Relaxed structures from a DFT study of the reaction O-SiMe3* + ZrCl4 → O-ZrCl3* + SiMe3Cl (inhibitor's displacement; following O-H* + SiMe3(NMe2) → O-SiMe3* + HNMe2; the grafted Si is bonded to one O of the surface) on α-cristobalite SiO2(101) with 4.9 single silanols per nm²

They can include metastable forms and reference structures, such as a clean host or a free molecule. Learned potentials proposed many of the starting structures, and made any amorphous part.

A slab (C3Cl4H24O64Si33Zr), relaxed in r2SCAN+rVV10 with the first 40 atoms held:
129
Lattice="12.8567 0 0 -2.0524 12.6918 0 0 0 25" pbc="T T F"
H 7.08 2.814 6
H 3.353 5.987 6
H -0.375 9.16 6
H 8.755 12.333 6
H 1.73 0.184 6.474
H 10.859 3.357 6.474
H 7.132 6.53 6.474
H 3.405 9.703 6.474
O 5.86 1.102 7.332
O 2.133 4.275 7.332
O 11.262 7.448 7.332
O 7.535 10.621 7.332
Si 6.589 2.542 7.355
Si 2.862 5.715 7.355
Si -0.866 8.888 7.355
Si 8.264 12.061 7.355
Si 2.254 0.294 7.843
O 9.266 0.518 7.774
Si 11.383 3.467 7.843
O 5.539 3.691 7.774
Si 7.656 6.64 7.843
O 1.812 6.864 7.774
Si 3.929 9.813 7.843
O 10.942 10.037 7.774
O 0 2.816 7.898
O 9.129 5.989 7.898
O 5.402 9.162 7.898
O 1.675 12.335 7.898
Si 5.232 0.017 8.345
O 2.383 1.84 8.29
Si 1.505 3.19 8.345
O 11.512 5.013 8.29
Si 10.634 6.363 8.345
O 7.785 8.186 8.29
Si 6.907 9.536 8.345
O 4.058 11.358 8.29
O 7.806 2.577 8.414
O 4.078 5.75 8.414
O 0.351 8.923 8.414
O 9.48 12.096 8.414
Si 9.106 1.72 8.852
O 10.408 2.677 8.864
Si 5.375 4.892 8.851
O 6.681 5.844 8.864
Si 1.651 8.065 8.855
O 2.954 9.02 8.865
Si 10.776 11.24 8.852
O -0.773 12.189 8.865
O 5.259 0.632 9.839
O 1.565 3.842 9.814
O 10.642 6.977 9.84
O 6.935 10.176 9.823
O 5.149 4.32 10.343
O 8.926 1.149 10.351
O 1.466 7.495 10.359
O 10.545 10.694 10.354
O 0.138 2.103 11.163
Si 0.9 3.529 11.238
O 5.523 8.476 11.235
Si 4.634 0.374 11.304
O 9.17 5.344 11.29
Si 9.995 6.734 11.297
Si 6.284 9.907 11.27
O 1.794 11.651 11.281
O -0.158 4.706 11.578
O 5.252 11.096 11.622
O 3.615 1.58 11.653
O 9.028 7.963 11.671
Si 9.415 1.345 11.882
Si 5.669 4.497 11.866
Si 1.962 7.682 11.892
Si 11.076 10.864 11.873
O 7.129 3.835 12.027
O -0.319 10.205 12.006
O 10.902 0.75 12.094
O 3.44 7.082 12.113
Si 12.448 1.114 12.335
O 9.524 2.906 12.288
O 5.812 6.056 12.268
O 2.034 9.23 12.327
O -1.637 12.42 12.304
O 5.801 0.39 12.423
O 2.036 3.559 12.382
Si 8.647 4.26 12.378
O 11.192 6.692 12.392
Si 4.99 7.442 12.372
O 7.45 9.936 12.385
Si 1.201 10.617 12.381
Si -0.335 5.852 12.697
O 8.386 0.547 12.828
Si 3.368 2.725 12.771
O 4.631 3.73 12.841
O 0.929 6.837 12.826
Si 8.772 9.106 12.794
Si 5.076 12.219 12.783
O 10.051 10.095 12.858
O -0.198 1.91 13.754
O 8.808 4.951 13.835
O 5.191 8.136 13.833
O 1.322 11.315 13.818
H -0.511 4.029 13.99
H 0.686 1.842 14.144
O -0.531 4.999 14.121
O 2.998 2.067 14.211
H 6.08 8.087 14.21
O 8.403 8.462 14.235
O 4.904 11.52 14.231
H 4.922 10.558 14.263
H 3.571 1.376 14.557
H 9.092 4.407 14.578
H 9.055 7.9 14.669
H 1.314 8.526 15.116
H -1.289 10.443 15.174
Si 1.121 10.972 15.438
Cl 11.384 7.554 15.534
H 2.872 9.226 15.552
H -1.045 12.133 15.622
C 1.799 9.269 15.753
C -0.697 11.111 15.802
H 3.076 12.402 15.941
Cl 10.661 3.585 16.267
H 3.623 0.528 16.442
Cl 1.55 4.997 16.445
Zr -0.744 5.461 16.391
C 2.086 12.257 16.381
H 1.641 8.965 16.792
H -0.919 10.866 16.843
H 2.235 11.93 17.413
Cl 11.783 5.962 18.652

A slab (C3Cl4H24O64Si33Zr), relaxed in r2SCAN+rVV10 with the first 40 atoms held:
129
Lattice="12.8567 0 0 -2.0524 12.6918 0 0 0 25" pbc="T T F"
H 7.08 2.814 6
H 3.353 5.987 6
H -0.375 9.16 6
H 8.755 12.333 6
H 1.73 0.184 6.474
H 10.859 3.357 6.474
H 7.132 6.53 6.474
H 3.405 9.703 6.474
O 5.86 1.102 7.332
O 2.133 4.275 7.332
O 11.262 7.448 7.332
O 7.535 10.621 7.332
Si 6.589 2.542 7.355
Si 2.862 5.715 7.355
Si -0.866 8.888 7.355
Si 8.264 12.061 7.355
Si 2.254 0.294 7.843
O 9.266 0.518 7.774
Si 11.383 3.467 7.843
O 5.539 3.691 7.774
Si 7.656 6.64 7.843
O 1.812 6.864 7.774
Si 3.929 9.813 7.843
O 10.942 10.037 7.774
O 0 2.816 7.898
O 9.129 5.989 7.898
O 5.402 9.162 7.898
O 1.675 12.335 7.898
Si 5.232 0.017 8.345
O 2.383 1.84 8.29
Si 1.505 3.19 8.345
O 11.512 5.013 8.29
Si 10.634 6.363 8.345
O 7.785 8.186 8.29
Si 6.907 9.536 8.345
O 4.058 11.358 8.29
O 7.806 2.577 8.414
O 4.078 5.75 8.414
O 0.351 8.923 8.414
O 9.48 12.096 8.414
Si 5.374 4.895 8.844
Si 1.649 8.069 8.847
Si 10.775 11.236 8.848
Si 9.103 1.717 8.854
O 10.409 2.67 8.865
O 6.683 5.839 8.87
O 2.955 9.019 8.862
O -0.776 12.192 8.865
O 5.289 0.64 9.837
O 1.523 3.808 9.84
O 10.689 6.979 9.835
O 6.979 10.167 9.824
O 8.885 1.152 10.348
O 1.44 7.503 10.339
O 10.554 10.64 10.328
O 5.137 4.34 10.353
O 5.589 8.468 11.239
Si 4.716 0.32 11.306
O 0.159 2.116 11.303
Si 0.917 3.54 11.311
O 9.363 5.251 11.283
Si 10.098 6.694 11.308
Si 6.377 9.881 11.289
O 1.831 11.634 11.25
O 5.329 11.05 11.646
O 3.712 1.537 11.71
O -0.064 4.734 11.738
O 9.041 7.858 11.666
Si 5.766 4.549 11.822
Si 2.012 7.681 11.841
Si -1.742 10.791 11.836
Si 9.437 1.285 11.865
O 7.206 3.858 11.916
O 3.488 7.032 11.93
O -0.263 10.153 11.938
O 10.916 0.643 11.959
Si 12.435 1.024 12.347
O 9.544 2.83 12.329
O 5.87 6.078 12.297
Si 4.994 7.443 12.334
O 2.137 9.233 12.281
Si 1.245 10.581 12.338
O -1.616 12.348 12.258
O 5.869 0.315 12.425
O 2.148 3.516 12.376
Si 8.73 4.22 12.353
O 11.268 6.73 12.418
O 7.549 9.881 12.396
Si 3.488 2.741 12.724
O 8.455 0.472 12.846
Si -0.261 5.913 12.846
O 1.018 6.9 12.83
Si 8.849 9.001 12.802
O 10.126 10.003 12.837
Si 5.143 12.154 12.818
O 4.748 3.781 12.879
O -0.261 1.704 13.81
O 8.8 4.983 13.782
O 5.094 8.171 13.784
O 1.317 11.299 13.778
O 3.489 2.201 14.306
O -0.492 5.345 14.336
H 8.764 7.385 14.332
O 8.625 8.335 14.255
H 5.04 10.477 14.27
O 4.956 11.438 14.252
H 3.647 1.255 14.438
H 5.331 7.619 14.54
H 12.422 1.175 14.591
H 8.417 4.549 14.552
H 0.29 5.053 14.814
H -0.154 8.767 14.844
Cl 6.654 2.313 14.981
Cl 2.891 5.185 15.032
H -1.501 11.528 15.042
H 1.54 8.561 15.301
Zr 4.81 3.778 15.431
Si 0.886 10.954 15.356
H 1.489 0.266 15.525
C 0.629 9.122 15.522
C -0.697 11.884 15.691
Cl 6.219 5.673 15.785
H 3.189 11.052 16.247
H 2.47 12.648 16.276
C 2.257 11.587 16.436
H 0.319 8.867 16.539
H -1.015 11.746 16.727
Cl 4.238 2.96 17.533
H 2.003 11.471 17.493

A slab (C3Cl4H24O64Si33Zr), relaxed in r2SCAN+rVV10 with the first 40 atoms held:
129
Lattice="12.8567 0 0 -2.0524 12.6918 0 0 0 25" pbc="T T F"
H 7.08 2.814 6
H 3.353 5.987 6
H -0.375 9.16 6
H 8.755 12.333 6
H 1.73 0.184 6.474
H 10.859 3.357 6.474
H 7.132 6.53 6.474
H 3.405 9.703 6.474
O 5.86 1.102 7.332
O 2.133 4.275 7.332
O 11.262 7.448 7.332
O 7.535 10.621 7.332
Si 6.589 2.542 7.355
Si 2.862 5.715 7.355
Si -0.866 8.888 7.355
Si 8.264 12.061 7.355
Si 2.254 0.294 7.843
O 9.266 0.518 7.774
Si 11.383 3.467 7.843
O 5.539 3.691 7.774
Si 7.656 6.64 7.843
O 1.812 6.864 7.774
Si 3.929 9.813 7.843
O 10.942 10.037 7.774
O 0 2.816 7.898
O 9.129 5.989 7.898
O 5.402 9.162 7.898
O 1.675 12.335 7.898
Si 5.232 0.017 8.345
O 2.383 1.84 8.29
Si 1.505 3.19 8.345
O 11.512 5.013 8.29
Si 10.634 6.363 8.345
O 7.785 8.186 8.29
Si 6.907 9.536 8.345
O 4.058 11.358 8.29
O 7.806 2.577 8.414
O 4.078 5.75 8.414
O 0.351 8.923 8.414
O 9.48 12.096 8.414
Si 1.647 8.068 8.849
Si 10.775 11.237 8.846
Si 9.103 1.718 8.852
O 10.409 2.67 8.865
Si 5.378 4.895 8.85
O 6.682 5.845 8.867
O 2.954 9.017 8.863
O -0.776 12.192 8.865
O 5.279 0.636 9.839
O 1.523 3.807 9.839
O 10.676 7.005 9.823
O 6.974 10.162 9.827
O 8.877 1.147 10.342
O 1.426 7.504 10.342
O 10.547 10.648 10.328
O 5.194 4.339 10.368
O 9.308 5.272 11.217
O 5.501 8.53 11.246
Si 4.695 0.342 11.31
O 0.124 2.131 11.296
Si 0.898 3.546 11.302
Si 10.047 6.713 11.276
Si 6.346 9.911 11.287
O 1.801 11.66 11.274
O 8.997 7.879 11.646
O 5.342 11.123 11.625
O 3.708 1.578 11.699
O -0.085 4.75 11.704
Si 11.092 10.807 11.839
Si 9.429 1.306 11.856
Si 5.764 4.59 11.861
Si 1.97 7.688 11.855
O 10.895 0.638 11.965
O 3.44 7.032 11.969
O -0.29 10.165 11.955
O 7.209 3.936 12.077
Si 12.412 1.036 12.346
O 9.579 2.863 12.263
O 5.845 6.137 12.277
Si 4.944 7.483 12.34
O 2.101 9.241 12.286
O -1.631 12.365 12.261
O 5.842 0.338 12.436
O 2.112 3.525 12.381
Si 8.771 4.253 12.362
O 11.213 6.733 12.391
O 7.505 9.874 12.407
Si 1.217 10.596 12.354
Si 3.469 2.772 12.726
Si -0.315 5.92 12.808
O 0.957 6.911 12.838
Si 8.823 9.013 12.797
O 10.087 10.028 12.83
Si 5.133 12.2 12.819
O 8.424 0.547 12.856
O 4.712 3.828 12.883
O 12.561 1.726 13.806
O 8.95 4.952 13.817
O 5.061 8.209 13.79
O 1.288 11.294 13.801
H 9.816 4.894 14.238
H 5.039 10.497 14.245
O 4.963 11.459 14.241
O 3.446 2.202 14.299
O -0.638 5.312 14.274
H 8.516 7.4 14.316
O 8.68 8.347 14.259
H 3.772 1.294 14.397
H 12.454 1.18 14.588
H 5.203 7.637 14.556
H 0.093 4.913 14.76
H -0.356 8.837 14.796
Cl 6.45 2.19 15.096
Cl 2.736 5.106 15.069
H -1.553 11.607 15.057
H 1.323 8.515 15.246
Si 0.809 10.942 15.365
H 1.505 0.315 15.504
Zr 4.719 3.78 15.494
C 0.447 9.124 15.483
Cl 6.129 5.679 15.688
C -0.73 11.945 15.693
H 3.122 10.965 16.226
H 2.392 12.549 16.42
H 0.121 8.858 16.492
C 2.191 11.475 16.481
H -1.045 11.84 16.734
H 1.952 11.252 17.523
Cl 4.17 3.098 17.652

A slab (C3H24O64Si33), relaxed in r2SCAN+rVV10 with the first 40 atoms held:
124
Lattice="12.8567 0 0 -2.0524 12.6918 0 0 0 25" pbc="T T F"
H 7.08 2.814 6
H 3.353 5.987 6
H -0.375 9.16 6
H 8.755 12.333 6
H 1.73 0.184 6.474
H 10.859 3.357 6.474
H 7.132 6.53 6.474
H 3.405 9.703 6.474
O 5.86 1.102 7.332
O 2.133 4.275 7.332
O 11.262 7.448 7.332
O 7.535 10.621 7.332
Si 6.589 2.542 7.355
Si 2.862 5.715 7.355
Si -0.866 8.888 7.355
Si 8.264 12.061 7.355
Si 2.254 0.294 7.843
O 9.266 0.518 7.774
Si 11.383 3.467 7.843
O 5.539 3.691 7.774
Si 7.656 6.64 7.843
O 1.812 6.864 7.774
Si 3.929 9.813 7.843
O 10.942 10.037 7.774
O 0 2.816 7.898
O 9.129 5.989 7.898
O 5.402 9.162 7.898
O 1.675 12.335 7.898
Si 5.232 0.017 8.345
O 2.383 1.84 8.29
Si 1.505 3.19 8.345
O 11.512 5.013 8.29
Si 10.634 6.363 8.345
O 7.785 8.186 8.29
Si 6.907 9.536 8.345
O 4.058 11.358 8.29
O 7.806 2.577 8.414
O 4.078 5.75 8.414
O 0.351 8.923 8.414
O 9.48 12.096 8.414
Si 9.104 1.72 8.849
Si 10.774 11.238 8.849
O 10.409 2.672 8.864
Si 5.38 4.895 8.85
O 6.681 5.85 8.862
Si 1.65 8.065 8.853
O 2.953 9.02 8.865
O -0.773 12.187 8.867
O 5.253 0.615 9.846
O 1.541 3.804 9.838
O 10.679 7.012 9.819
O 6.933 10.182 9.822
O 8.89 1.153 10.343
O 10.523 10.672 10.34
O 5.21 4.327 10.352
O 1.453 7.488 10.35
O 9.263 5.305 11.209
O 5.489 8.514 11.23
Si 4.629 0.387 11.316
O 0.129 2.11 11.263
Si 0.9 3.534 11.291
Si 10.024 6.733 11.259
Si 6.281 9.927 11.271
O 1.768 11.675 11.335
O 3.637 1.617 11.649
O -0.136 4.726 11.631
O 8.985 7.915 11.609
O 5.269 11.129 11.633
Si 9.416 1.342 11.862
Si 5.712 4.547 11.876
Si 1.946 7.672 11.882
Si 11.054 10.817 11.859
O 10.884 0.692 12.017
O -0.334 10.168 11.972
O 7.183 3.927 12.112
O 3.427 7.069 12.09
O 9.565 2.903 12.259
O 5.828 6.112 12.258
O 2.04 9.228 12.302
O -1.666 12.366 12.313
O 5.797 0.397 12.436
Si 12.413 1.062 12.361
O 2.056 3.56 12.423
Si 8.734 4.282 12.357
O 11.188 6.749 12.383
Si 4.962 7.471 12.358
O 7.454 9.917 12.384
Si 1.174 10.592 12.382
O 8.383 0.586 12.839
Si 3.412 2.755 12.781
O 4.664 3.777 12.831
Si -0.36 5.872 12.755
O 0.922 6.853 12.833
Si 8.756 9.037 12.754
O 10.041 10.021 12.842
Si 5.086 12.248 12.796
O 12.549 1.763 13.826
O 8.955 4.989 13.812
O 5.118 8.163 13.827
O 1.246 11.215 13.861
O 3.17 2.088 14.243
H 9.856 4.942 14.161
O -0.722 5.175 14.183
H 6.015 8.202 14.183
O 8.421 8.314 14.173
H 8.704 7.397 14.273
H 4.715 10.628 14.28
O 4.961 11.558 14.253
H 0.312 1.362 14.444
H -0.329 4.313 14.359
H 3.842 1.468 14.539
H -0.81 9.007 14.657
H -1.523 11.928 15.112
H 0.764 8.38 15.157
C -0.005 9.12 15.388
Si 0.678 10.85 15.382
H 1.764 0.412 15.637
C -0.665 12.085 15.77
H 2.884 10.285 16.336
H -0.417 8.874 16.371
C 2.113 11.029 16.548
H 2.58 12.013 16.466
H -1.016 11.988 16.8
H 1.798 10.893 17.585

A slab (Cl3H15O64Si32Zr), relaxed in r2SCAN+rVV10 with the first 40 atoms held:
115
Lattice="12.8567 0 0 -2.0524 12.6918 0 0 0 25" pbc="T T F"
H 7.08 2.814 6
H 3.353 5.987 6
H -0.375 9.16 6
H 8.755 12.333 6
H 1.73 0.184 6.474
H 10.859 3.357 6.474
H 7.132 6.53 6.474
H 3.405 9.703 6.474
O 5.86 1.102 7.332
O 2.133 4.275 7.332
O 11.262 7.448 7.332
O 7.535 10.621 7.332
Si 6.589 2.542 7.355
Si 2.862 5.715 7.355
Si -0.866 8.888 7.355
Si 8.264 12.061 7.355
Si 2.254 0.294 7.843
O 9.266 0.518 7.774
Si 11.383 3.467 7.843
O 5.539 3.691 7.774
Si 7.656 6.64 7.843
O 1.812 6.864 7.774
Si 3.929 9.813 7.843
O 10.942 10.037 7.774
O 0 2.816 7.898
O 9.129 5.989 7.898
O 5.402 9.162 7.898
O 1.675 12.335 7.898
Si 5.232 0.017 8.345
O 2.383 1.84 8.29
Si 1.505 3.19 8.345
O 11.512 5.013 8.29
Si 10.634 6.363 8.345
O 7.785 8.186 8.29
Si 6.907 9.536 8.345
O 4.058 11.358 8.29
O 7.806 2.577 8.414
O 4.078 5.75 8.414
O 0.351 8.923 8.414
O 9.48 12.096 8.414
Si 9.1 1.718 8.851
O 10.407 2.669 8.865
Si 5.379 4.892 8.856
O 6.68 5.849 8.863
Si 1.652 8.069 8.856
O 2.954 9.022 8.863
Si 10.782 11.237 8.852
O -0.776 12.197 8.863
O 5.278 0.654 9.816
O 1.511 3.807 9.84
O 10.64 7.001 9.828
O 6.929 10.186 9.818
O 8.856 1.14 10.339
O 10.621 10.646 10.348
O 5.195 4.331 10.36
O 1.466 7.545 10.376
Si 4.56 0.484 11.237
O 5.44 8.547 11.229
Si 6.228 9.962 11.247
O -0.053 2.284 11.317
Si 0.84 3.635 11.296
O 9.189 5.362 11.275
Si 9.966 6.783 11.275
O 1.668 11.784 11.26
O 3.58 1.74 11.461
O 5.209 11.179 11.546
O -0.096 4.913 11.603
O 8.954 8.003 11.597
Si 9.332 1.342 11.872
Si 5.648 4.558 11.902
Si 1.921 7.789 11.914
Si 11.033 10.923 11.891
O 10.793 0.693 12.07
O 9.475 2.907 12.24
O 7.118 3.957 12.17
O 3.383 7.176 12.188
O -0.35 10.348 12.234
O -1.716 12.508 12.175
O 5.747 6.13 12.26
O 2.037 9.367 12.28
O 5.702 0.473 12.378
Si 12.311 1.155 12.364
O 1.992 3.585 12.432
Si 8.675 4.302 12.4
O 11.124 6.824 12.404
Si 4.943 7.52 12.39
O 7.375 9.982 12.386
Si 1.195 10.732 12.394
Si 3.348 2.746 12.714
Si 8.707 9.133 12.737
Si 4.958 12.275 12.715
O 8.285 0.569 12.839
O 4.584 3.782 12.842
Si -0.385 6.005 12.765
O 9.964 10.147 12.818
O 0.853 7.042 12.867
O 12.52 1.804 13.84
O 5.204 8.217 13.839
O 8.927 4.942 13.872
O 1.518 11.448 13.868
O 3.186 1.821 14.027
H 2.463 11.382 14.121
O 4.547 11.504 14.091
H 9.833 4.899 14.207
O -0.73 5.279 14.177
H 6.108 8.159 14.18
O 8.354 8.433 14.162
H 4.953 10.65 14.284
H 8.852 7.655 14.429
H -0.18 4.548 14.475
H 12.434 1.215 14.599
Cl -1.249 11.78 15.321
Zr 2.722 0.52 15.386
Cl 2.533 12.509 16.629
Cl 1.763 2.051 16.896

A slab (Cl3H15O64Si32Zr), relaxed in r2SCAN+rVV10 with the first 40 atoms held:
115
Lattice="12.8567 0 0 -2.0524 12.6918 0 0 0 25" pbc="T T F"
H 7.08 2.814 6
H 3.353 5.987 6
H -0.375 9.16 6
H 8.755 12.333 6
H 1.73 0.184 6.474
H 10.859 3.357 6.474
H 7.132 6.53 6.474
H 3.405 9.703 6.474
O 5.86 1.102 7.332
O 2.133 4.275 7.332
O 11.262 7.448 7.332
O 7.535 10.621 7.332
Si 6.589 2.542 7.355
Si 2.862 5.715 7.355
Si -0.866 8.888 7.355
Si 8.264 12.061 7.355
Si 2.254 0.294 7.843
O 9.266 0.518 7.774
Si 11.383 3.467 7.843
O 5.539 3.691 7.774
Si 7.656 6.64 7.843
O 1.812 6.864 7.774
Si 3.929 9.813 7.843
O 10.942 10.037 7.774
O 0 2.816 7.898
O 9.129 5.989 7.898
O 5.402 9.162 7.898
O 1.675 12.335 7.898
Si 5.232 0.017 8.345
O 2.383 1.84 8.29
Si 1.505 3.19 8.345
O 11.512 5.013 8.29
Si 10.634 6.363 8.345
O 7.785 8.186 8.29
Si 6.907 9.536 8.345
O 4.058 11.358 8.29
O 7.806 2.577 8.414
O 4.078 5.75 8.414
O 0.351 8.923 8.414
O 9.48 12.096 8.414
Si 9.101 1.72 8.848
O 10.408 2.67 8.864
Si 5.379 4.891 8.855
O 6.679 5.849 8.862
Si 1.65 8.068 8.854
O 2.953 9.021 8.865
Si 10.782 11.237 8.853
O -0.775 12.197 8.863
O 5.288 0.652 9.816
O 1.524 3.81 9.838
O 10.654 7.012 9.821
O 6.898 10.175 9.828
O 8.866 1.148 10.338
O 5.2 4.306 10.349
O 1.446 7.533 10.366
O 10.625 10.652 10.353
Si 4.585 0.471 11.243
O -0.02 2.268 11.306
Si 0.858 3.626 11.293
O 9.182 5.383 11.25
Si 9.976 6.795 11.266
O 5.452 8.559 11.313
Si 6.241 9.97 11.287
O 1.708 11.763 11.269
O 3.582 1.711 11.468
O -0.09 4.891 11.607
O 8.975 8.018 11.593
O 5.234 11.196 11.61
Si 9.365 1.378 11.858
Si 5.668 4.541 11.885
Si 1.93 7.75 11.898
Si 11.052 10.918 11.894
O 10.815 0.704 12.054
O 3.384 7.109 12.126
O 9.529 2.944 12.21
O 7.141 3.938 12.152
O 5.765 6.11 12.226
O -0.327 10.341 12.218
O -1.696 12.5 12.194
O 2.057 9.328 12.269
O 5.726 0.485 12.384
Si 12.334 1.151 12.36
O 2.012 3.577 12.431
Si 8.69 4.317 12.376
O 11.134 6.813 12.396
Si 4.929 7.48 12.412
O 7.42 10.001 12.391
Si 1.224 10.695 12.379
Si 3.367 2.737 12.706
Si 8.735 9.133 12.749
Si 5.006 12.323 12.747
O 8.309 0.65 12.844
O 4.612 3.758 12.834
Si -0.382 5.988 12.763
O 9.998 10.143 12.835
O 0.862 7.018 12.866
O 12.53 1.813 13.833
O 8.935 4.964 13.849
O 5.067 8.063 13.91
O 1.56 11.388 13.87
O 3.206 1.815 14.03
H 2.478 11.208 14.15
O 4.729 11.526 14.132
H 9.842 4.93 14.181
O -0.735 5.26 14.173
H 5.94 8.301 14.24
O 8.405 8.417 14.168
H 8.768 7.542 14.339
H -0.219 4.493 14.438
H 12.502 1.21 14.586
H 4.64 12.008 14.961
Zr 2.871 0.489 15.385
Cl -1.164 11.85 15.35
Cl 2.798 12.465 16.507
Cl 2.096 1.955 17.047

A slab (Cl3H15O64Si32Zr), relaxed in r2SCAN+rVV10 with the first 40 atoms held:
115
Lattice="12.8567 0 0 -2.0524 12.6918 0 0 0 25" pbc="T T F"
H 7.08 2.814 6
H 3.353 5.987 6
H -0.375 9.16 6
H 8.755 12.333 6
H 1.73 0.184 6.474
H 10.859 3.357 6.474
H 7.132 6.53 6.474
H 3.405 9.703 6.474
O 5.86 1.102 7.332
O 2.133 4.275 7.332
O 11.262 7.448 7.332
O 7.535 10.621 7.332
Si 6.589 2.542 7.355
Si 2.862 5.715 7.355
Si -0.866 8.888 7.355
Si 8.264 12.061 7.355
Si 2.254 0.294 7.843
O 9.266 0.518 7.774
Si 11.383 3.467 7.843
O 5.539 3.691 7.774
Si 7.656 6.64 7.843
O 1.812 6.864 7.774
Si 3.929 9.813 7.843
O 10.942 10.037 7.774
O 0 2.816 7.898
O 9.129 5.989 7.898
O 5.402 9.162 7.898
O 1.675 12.335 7.898
Si 5.232 0.017 8.345
O 2.383 1.84 8.29
Si 1.505 3.19 8.345
O 11.512 5.013 8.29
Si 10.634 6.363 8.345
O 7.785 8.186 8.29
Si 6.907 9.536 8.345
O 4.058 11.358 8.29
O 7.806 2.577 8.414
O 4.078 5.75 8.414
O 0.351 8.923 8.414
O 9.48 12.096 8.414
Si 1.65 8.064 8.849
Si 9.105 1.718 8.856
O 10.407 2.673 8.865
Si 5.379 4.895 8.853
O 6.681 5.849 8.863
O 2.951 9.022 8.864
Si 10.781 11.237 8.855
O -0.776 12.195 8.863
O 5.222 0.664 9.827
O 1.514 3.824 9.826
O 10.65 7.003 9.825
O 6.947 10.194 9.814
O 1.456 7.466 10.336
O 8.907 1.144 10.357
O 5.199 4.342 10.361
O 10.603 10.656 10.352
O 5.469 8.517 11.178
Si 6.264 9.925 11.241
Si 4.546 0.448 11.274
O 0.044 2.18 11.263
Si 0.836 3.593 11.268
O 9.223 5.33 11.258
Si 9.988 6.759 11.272
O 1.684 11.737 11.259
O 3.576 1.677 11.65
O -0.172 4.813 11.591
O 8.96 7.96 11.604
O 5.23 11.124 11.571
Si 9.384 1.34 11.896
Si 5.676 4.57 11.894
Si 1.937 7.698 11.865
Si 11.065 10.866 11.893
O 10.854 0.731 12.136
O 7.138 3.945 12.149
O 3.415 7.1 12.107
O 2.056 9.273 12.193
O -0.325 10.252 12.165
O 9.487 2.9 12.287
O 5.805 6.137 12.271
Si 4.954 7.504 12.343
O -1.674 12.435 12.255
O 5.733 0.42 12.381
Si 12.4 1.117 12.39
O 1.995 3.624 12.392
Si 8.689 4.299 12.399
O 11.152 6.802 12.395
O 7.406 9.946 12.383
Si 1.226 10.644 12.371
Si -0.386 5.933 12.746
Si 8.731 9.087 12.749
Si 5.001 12.252 12.699
O 8.33 0.529 12.836
Si 3.34 2.82 12.785
O 4.609 3.82 12.843
O 0.893 6.923 12.826
O 9.999 10.087 12.828
O 5.163 8.266 13.772
O 1.589 11.262 13.821
O -0.241 1.779 13.859
O 8.92 4.98 13.858
O 4.623 11.44 14.104
O 3.022 2.174 14.234
H 9.817 4.922 14.213
O -0.735 5.223 14.166
H 6.024 8.153 14.196
O 8.372 8.385 14.17
H 4.923 10.516 14.163
H 0.609 1.627 14.29
H -0.27 4.413 14.399
H 8.792 7.546 14.384
H 3.757 2.047 14.853
Zr 2.611 11.715 15.404
Cl 5.679 1.197 15.654
Cl 3.507 9.807 16.449
Cl 0.804 12.149 16.842

A slab (Cl3H15O64Si32Zr), relaxed in r2SCAN+rVV10 with the first 40 atoms held:
115
Lattice="12.8567 0 0 -2.0524 12.6918 0 0 0 25" pbc="T T F"
H 7.08 2.814 6
H 3.353 5.987 6
H -0.375 9.16 6
H 8.755 12.333 6
H 1.73 0.184 6.474
H 10.859 3.357 6.474
H 7.132 6.53 6.474
H 3.405 9.703 6.474
O 5.86 1.102 7.332
O 2.133 4.275 7.332
O 11.262 7.448 7.332
O 7.535 10.621 7.332
Si 6.589 2.542 7.355
Si 2.862 5.715 7.355
Si -0.866 8.888 7.355
Si 8.264 12.061 7.355
Si 2.254 0.294 7.843
O 9.266 0.518 7.774
Si 11.383 3.467 7.843
O 5.539 3.691 7.774
Si 7.656 6.64 7.843
O 1.812 6.864 7.774
Si 3.929 9.813 7.843
O 10.942 10.037 7.774
O 0 2.816 7.898
O 9.129 5.989 7.898
O 5.402 9.162 7.898
O 1.675 12.335 7.898
Si 5.232 0.017 8.345
O 2.383 1.84 8.29
Si 1.505 3.19 8.345
O 11.512 5.013 8.29
Si 10.634 6.363 8.345
O 7.785 8.186 8.29
Si 6.907 9.536 8.345
O 4.058 11.358 8.29
O 7.806 2.577 8.414
O 4.078 5.75 8.414
O 0.351 8.923 8.414
O 9.48 12.096 8.414
Si 1.65 8.064 8.849
Si 9.105 1.718 8.856
O 10.407 2.673 8.865
Si 5.379 4.895 8.853
O 6.681 5.849 8.862
O 2.951 9.022 8.864
Si 10.781 11.237 8.854
O -0.776 12.195 8.863
O 5.223 0.664 9.827
O 1.514 3.824 9.826
O 10.649 7.002 9.825
O 6.947 10.195 9.814
O 1.456 7.467 10.336
O 8.907 1.143 10.357
O 5.199 4.341 10.36
O 10.604 10.656 10.352
O 5.469 8.518 11.179
Si 6.264 9.926 11.241
Si 4.546 0.448 11.274
O 0.042 2.182 11.263
Si 0.836 3.594 11.268
O 9.222 5.332 11.26
Si 9.987 6.76 11.273
O 1.684 11.738 11.259
O 3.576 1.677 11.649
O -0.171 4.815 11.591
O 8.961 7.963 11.606
O 5.229 11.125 11.572
Si 9.385 1.34 11.895
Si 5.677 4.57 11.893
Si 1.937 7.699 11.865
Si 11.065 10.867 11.892
O 10.854 0.731 12.136
O 7.138 3.944 12.148
O 3.415 7.1 12.108
O 2.057 9.274 12.192
O -0.324 10.253 12.166
O 9.489 2.9 12.284
O 5.806 6.137 12.269
Si 4.955 7.503 12.343
O -1.673 12.436 12.252
O 5.733 0.421 12.382
Si 12.4 1.118 12.389
O 1.995 3.625 12.392
Si 8.689 4.298 12.399
O 11.152 6.803 12.396
O 7.405 9.947 12.383
Si 1.227 10.644 12.371
Si -0.385 5.935 12.746
Si 8.731 9.09 12.75
Si 5.001 12.253 12.699
O 8.331 0.53 12.835
Si 3.34 2.821 12.785
O 4.609 3.82 12.843
O 0.893 6.925 12.827
O 9.999 10.09 12.828
O 5.166 8.263 13.773
O 1.589 11.262 13.822
O -0.24 1.777 13.859
O 8.919 4.976 13.86
O 4.624 11.442 14.105
O 3.023 2.175 14.234
H 9.816 4.919 14.214
O -0.734 5.224 14.166
H 6.028 8.149 14.195
O 8.371 8.391 14.172
H 4.926 10.519 14.167
H 0.609 1.621 14.291
H -0.265 4.418 14.402
H 8.803 7.561 14.397
H 3.758 2.048 14.852
Zr 2.61 11.716 15.404
Cl 5.676 1.198 15.656
Cl 3.508 9.807 16.447
Cl 0.804 12.146 16.845
